Relaxed surfaces of Cu2Au5In (P4/mmm)

Miller indices refer to the conventional cell with roughly a = 4.1 Å, c = 7.9 Å. A slab's termination, or an adsorbate's site, needn't be the most stable one. Unless it was free, the lattice is the bulk crystal's, which may come from another functional.

A (001) slab with AuIn beyond the crystal's formula (11 Au, 4 Cu and 3 In atoms), relaxed in r2SCAN:
18
Lattice="4.2182 0 0 0 4.2182 0 0 0 29.1341" pbc="T T F"
In 0 0 6.961
Au 2.109 2.109 7.236
Au 2.109 0 9.238
Au 0 2.109 9.238
Cu 0 0 10.859
Cu 2.109 2.109 10.866
Au 2.109 0 12.505
Au 0 2.109 12.505
In 0 0 14.567
Au 2.109 2.109 14.567
Au 2.109 0 16.629
Au 0 2.109 16.629
Cu 0 0 18.275
Cu 2.109 2.109 18.268
Au 2.109 0 19.896
Au 0 2.109 19.896
Au 2.109 2.109 21.898
In 0 0 22.174

A (001) slab with In2 beyond the crystal's formula (20 Au, 8 Cu and 6 In atoms), relaxed in r2SCAN:
34
Lattice="4.2182 0 0 0 8.4364 0 0 0 29.1341" pbc="T T F"
In 0 0.145 7.168
In 0 4.074 7.168
Au 2.109 2.109 7.287
Au 0 6.327 8.948
Au 2.109 4.289 9.205
Au 2.109 8.366 9.205
Au 0 2.109 9.425
Cu 0 4.342 10.84
Cu 2.109 6.327 10.815
Cu 0 8.312 10.84
Cu 2.109 2.109 10.898
Au 0 2.109 12.481
Au 2.109 4.243 12.484
Au 0 6.327 12.547
Au 2.109 8.411 12.484
Au 2.109 2.109 14.534
In 0 0 14.567
In 0 4.218 14.567
Au 2.109 6.327 14.6
Au 0 2.109 16.587
Au 2.109 0.025 16.65
Au 2.109 4.193 16.65
Au 0 6.327 16.653
Cu 2.109 6.327 18.237
Cu 0 0.124 18.294
Cu 2.109 2.109 18.32
Cu 0 4.094 18.294
Au 0 6.327 19.709
Au 2.109 0.071 19.929
Au 2.109 4.148 19.929
Au 0 2.109 20.186
Au 2.109 6.327 21.847
In 0 4.363 21.966
In 0 8.292 21.966

A (001) slab with Au4 beyond the crystal's formula (24 Au, 8 Cu and 4 In atoms), relaxed in r2SCAN:
36
Lattice="4.2182 0 0 0 8.4364 0 0 0 29.1341" pbc="T T F"
In 0 0 6.973
Au 2.109 2.131 7.268
Au 0 4.218 7.297
Au 2.109 6.306 7.268
Au 2.109 0 9.228
Au 0 2.075 9.241
Au 0 6.361 9.241
Au 2.109 4.218 9.282
Cu 0 0 10.873
Cu 2.109 2.085 10.873
Cu 0 4.218 10.854
Cu 2.109 6.351 10.873
Au 2.109 0 12.539
Au 0 2.105 12.5
Au 2.109 4.218 12.468
Au 0 6.331 12.5
In 0 0 14.567
Au 2.109 2.144 14.567
In 0 4.218 14.567
Au 2.109 6.293 14.567
Au 2.109 0 16.595
Au 0 2.105 16.634
Au 0 6.331 16.634
Au 2.109 4.218 16.666
Cu 0 0 18.261
Cu 2.109 2.085 18.261
Cu 0 4.218 18.28
Cu 2.109 6.351 18.261
Au 2.109 0 19.906
Au 0 2.075 19.893
Au 2.109 4.218 19.852
Au 0 6.361 19.893
Au 0 4.218 21.838
Au 2.109 2.131 21.866
Au 2.109 6.306 21.866
In 0 0 22.161

A (001) slab with Au3Cu2In beyond the crystal's formula (18 Au, 8 Cu and 4 In atoms), relaxed in r2SCAN:
30
Lattice="5.9654 0 0 0 5.9654 0 0 0 29.1341" pbc="T T F"
In 0 0 7.423
Au 1.539 1.539 9.228
Au 4.427 1.539 9.228
Au 1.539 4.427 9.228
Au 4.427 4.427 9.228
Cu 0 0 10.793
Cu 2.983 0 10.839
Cu 0 2.983 10.839
Cu 2.983 2.983 10.901
Au 1.48 1.48 12.5
Au 4.485 1.48 12.5
Au 1.48 4.485 12.5
Au 4.485 4.485 12.5
In 0 0 14.567
Au 2.983 0 14.567
Au 0 2.983 14.567
In 2.983 2.983 14.567
Au 1.48 1.48 16.634
Au 4.485 1.48 16.634
Au 1.48 4.485 16.634
Au 4.485 4.485 16.634
Cu 2.983 2.983 18.233
Cu 0 0 18.341
Cu 2.983 0 18.295
Cu 0 2.983 18.295
Au 1.539 1.539 19.906
Au 4.427 1.539 19.906
Au 1.539 4.427 19.906
Au 4.427 4.427 19.906
In 0 0 21.711

A (001) slab (20 Au, 8 Cu and 4 In atoms), relaxed in r2SCAN:
32
Lattice="5.9654 0 0 0 5.9654 0 0 0 29.1341" pbc="T T F"
In 0 0 7.276
Au 2.983 0 7.471
Au 1.478 1.561 9.231
Au 4.487 1.561 9.231
Au 1.478 4.405 9.231
Au 4.487 4.405 9.231
Cu 0 0 10.837
Cu 2.983 0 10.848
Cu 0 2.983 10.861
Cu 2.983 2.983 10.875
Au 1.488 1.488 12.5
Au 4.477 1.488 12.5
Au 1.488 4.478 12.5
Au 4.477 4.478 12.5
In 0 0 14.566
Au 2.983 0 14.56
Au 0 2.983 14.574
In 2.983 2.983 14.568
Au 1.495 1.495 16.634
Au 4.471 1.495 16.634
Au 1.495 4.47 16.634
Au 4.471 4.47 16.634
Cu 0 0 18.259
Cu 2.983 0 18.273
Cu 0 2.983 18.286
Cu 2.983 2.983 18.297
Au 1.504 1.422 19.903
Au 4.461 1.422 19.903
Au 1.504 4.543 19.903
Au 4.461 4.543 19.903
Au 0 2.983 21.663
In 2.983 2.983 21.858

A (001) slab with Au3In3 beyond the crystal's formula (8 Au, 2 Cu and 4 In atoms), relaxed in r2SCAN:
14
Lattice="4.2182 0 0 0 4.2182 0 0 0 25.8742" pbc="T T F"
In 0 2.109 6.484
Au 2.109 0 7.206
In 0 0 9.218
Au 2.109 2.109 9.203
Au 2.109 0 11.334
Au 0 2.109 11.276
Cu 0 0 12.937
Cu 2.109 2.109 12.937
Au 2.109 0 14.54
Au 0 2.109 14.598
In 0 0 16.656
Au 2.109 2.109 16.671
Au 2.109 0 18.668
In 0 2.109 19.39

A (001) slab with Au9In beyond the crystal's formula (14 Au, 2 Cu and 2 In atoms), relaxed in r2SCAN:
18
Lattice="4.2182 0 0 0 4.2182 0 0 0 29.1341" pbc="T T F"
Au 0 0 6.875
Au 2.109 2.109 6.902
Au 2.109 0 8.852
Au 0 2.109 8.852
In 0 0 10.876
Au 2.109 2.109 10.893
Au 2.109 0 12.946
Au 0 2.109 12.946
Cu 0 0 14.567
Cu 2.109 2.109 14.567
Au 2.109 0 16.189
Au 0 2.109 16.189
Au 2.109 2.109 18.241
In 0 0 18.258
Au 2.109 0 20.282
Au 0 2.109 20.282
Au 2.109 2.109 22.232
Au 0 0 22.259
